Relaxed structures: Cmcm NaAlF4(010) on P2/c InTaO4(110)

2 cells of NaAlF4(010) on 1 of InTaO4(110), with [001] along [001]; the film is strained by +4.6% and −1.1% in the plane and −1.1% along its normal. The learned potential PET-MAD placed the film on the substrate, for up to three pairs of terminations. DFT then relaxed up to 6 Å on each side of the interface, with the rest of the substrate held and the rest of the film rigid, and the same atoms of each slab alone.

The interface (12 Al, 48 F, 10 In, 12 Na, 40 O and 10 Ta atoms), relaxed in r2SCAN+rVV10:
132
Lattice="5.1621 0 0 -0.1122 7.5374 0 0 0 53.76" pbc="T T F"
O 1.35 1.103 7.148
O 1.809 4.595 7.205
In 1.598 6.629 7.786
Ta 1.328 2.865 7.87
O 4.77 3.23 8.29
O 3.45 7.229 8.418
O 2.208 2.599 9.495
O 0.575 6.267 9.594
In 4.051 3.436 10.217
Ta 4.053 7.185 10.153
O 4.887 1.384 10.399
O 3.115 5.309 10.425
O 2.501 0.034 11.198
O 0.684 3.963 11.266
In 1.487 1.865 11.478
Ta 1.463 5.675 11.46
O 4.991 6.632 11.997
O 3.254 2.865 12.162
O 2.209 5.548 13.19
O 0.518 1.784 13.348
Ta 4.04 2.767 13.881
In 3.984 6.556 13.864
O 3.099 0.878 14.105
O 4.79 4.492 14.073
O 2.4 3.117 14.942
O 0.596 7.04 14.975
Ta 1.459 1.229 15.167
In 1.403 4.977 15.184
O 4.981 2.212 15.699
O 3.177 5.985 15.857
O 2.209 1.113 16.899
O 0.406 4.886 17.057
In 3.984 2.121 17.573
Ta 3.928 5.87 17.59
O 4.79 0.058 17.782
O 2.987 3.981 17.814
O 0.596 2.606 18.684
O 2.287 6.22 18.652
In 1.403 0.543 18.893
Ta 1.347 4.332 18.876
O 4.868 5.315 19.409
O 3.177 1.551 19.567
O 2.126 4.224 20.596
O 0.393 0.452 20.759
Ta 3.928 1.433 21.298
In 3.894 5.232 21.285
O 4.7 3.148 21.483
O 2.884 7.072 21.562
O 2.282 1.781 22.35
O 0.501 5.704 22.374
In 1.334 3.654 22.554
Ta 1.221 7.44 22.601
O 4.839 0.873 23.132
O 3.147 4.561 23.278
O 1.795 7.378 24.363
O 0.566 3.77 24.492
In 3.782 0.565 24.948
Ta 4.023 4.3 24.912
O 3.357 2.555 25.328
O 4.219 6.148 25.354
Na 1.135 6.297 26.351
Na 1.395 2.536 26.459
F 5.062 0.823 26.926
F 2.651 4.551 26.883
F 2.605 0.475 27.044
F 5.072 4.236 27.03
Al 3.873 0.654 28.257
F 3.65 2.54 28.328
Al 3.803 4.428 28.258
F 3.961 6.301 28.323
F 2.458 4.516 29.45
F 2.619 0.57 29.546
F 0.043 0.746 29.465
F 5.061 4.34 29.538
F 1.319 2.549 30.731
F 1.139 6.313 30.731
Al 1.292 0.661 30.777
Al 1.221 4.431 30.777
F 0.04 0.657 32.021
F 2.528 0.671 32.023
F -0.016 4.426 32.021
F 2.472 4.44 32.023
Na 3.838 2.548 32.324
Na 3.782 6.317 32.324
Na 1.284 0.663 33.988
Na 1.228 4.432 33.988
F 2.591 2.542 34.292
F 5.081 2.553 34.29
F 2.535 6.31 34.292
F 5.025 6.321 34.29
Al 3.837 2.547 35.54
Al 3.781 6.315 35.54
F 3.864 0.664 35.596
F 3.808 4.432 35.596
F -0.032 2.549 36.806
F 2.55 2.546 36.812
F -0.088 6.318 36.806
F 2.494 6.315 36.812
F 1.283 0.664 38.022
F 1.227 4.433 38.022
Al 1.257 2.547 38.077
Al 1.2 6.316 38.077
F 0.012 2.541 39.325
F 2.5 2.556 39.327
F -0.044 6.31 39.325
F 2.444 6.324 39.327
Na 3.866 0.664 39.628
Na 3.81 4.433 39.628
Na 1.256 2.548 41.292
Na 1.2 6.316 41.292
F 2.619 0.657 41.597
F 5.109 0.668 41.594
F 2.563 4.426 41.597
F 5.053 4.437 41.594
Al 3.866 0.662 42.842
Al 3.81 4.431 42.842
F 3.836 2.547 42.901
F 3.78 6.316 42.901
F 0 0.663 44.112
F 2.574 0.66 44.117
F -0.056 4.432 44.112
F 2.518 4.428 44.117
F 1.255 2.544 45.342
F 1.199 6.313 45.342
Al 1.284 0.659 45.422
Al 1.228 4.428 45.422
F 0.006 0.651 46.611
F 2.558 0.669 46.614
Na 3.836 2.545 46.57
F -0.05 4.42 46.611
F 2.501 4.438 46.614
Na 3.78 6.314 46.57

The strained slab of Cmcm NaAlF4(010) alone (12 Al, 48 F and 12 Na atoms), relaxed in r2SCAN+rVV10:
72
Lattice="5.1621 0 0 -0.1122 7.5374 0 0 0 33.6" pbc="T T F"
F 2.596 0.587 7
F 5.136 0.742 6.997
Na 1.334 2.55 7.02
F 5.081 4.373 6.997
F 2.538 4.493 7
Na 1.124 6.316 7.021
Al 3.868 0.665 8.189
Al 3.811 4.433 8.189
F 3.726 2.548 8.266
F 3.897 6.318 8.267
F 2.583 0.611 9.496
F -0.006 0.72 9.492
F -0.061 4.379 9.493
F 2.526 4.489 9.496
F 1.3 2.551 10.709
F 1.161 6.319 10.71
Al 1.287 0.666 10.765
Al 1.231 4.435 10.766
F 0.042 0.659 12.012
F 2.53 0.673 12.014
F -0.014 4.428 12.012
F 2.474 4.442 12.014
Na 3.84 2.55 12.315
Na 3.784 6.319 12.315
Na 1.286 0.665 13.978
Na 1.23 4.434 13.978
F 2.593 2.543 14.283
F 5.083 2.554 14.281
F 2.537 6.312 14.283
F 5.027 6.323 14.281
Al 3.839 2.548 15.53
Al 3.783 6.317 15.53
F 3.866 0.665 15.586
F 3.81 4.434 15.586
F 2.552 2.548 16.802
F -0.03 2.551 16.797
F -0.086 6.32 16.797
F 2.496 6.317 16.802
F 1.285 0.666 18.013
F 1.229 4.434 18.013
Al 1.259 2.549 18.068
Al 1.203 6.318 18.068
F 0.014 2.543 19.316
F 2.502 2.557 19.318
F -0.042 6.312 19.316
F 2.446 6.326 19.318
Na 3.868 0.666 19.619
Na 3.812 4.435 19.619
Na 1.258 2.549 21.283
Na 1.202 6.318 21.283
F 2.621 0.659 21.587
F 5.111 0.67 21.585
F 2.565 4.428 21.587
F 5.055 4.439 21.585
Al 3.868 0.664 22.833
Al 3.812 4.433 22.833
F 3.838 2.549 22.892
F 3.782 6.318 22.892
F 0.002 0.665 24.103
F 2.576 0.661 24.108
F -0.054 4.434 24.103
F 2.519 4.43 24.108
F 1.257 2.546 25.333
F 1.201 6.315 25.333
Al 1.286 0.661 25.413
Al 1.23 4.43 25.413
F 0.008 0.653 26.602
F 2.559 0.671 26.605
Na 3.838 2.547 26.56
F -0.048 4.422 26.602
F 2.503 4.439 26.605
Na 3.782 6.316 26.56
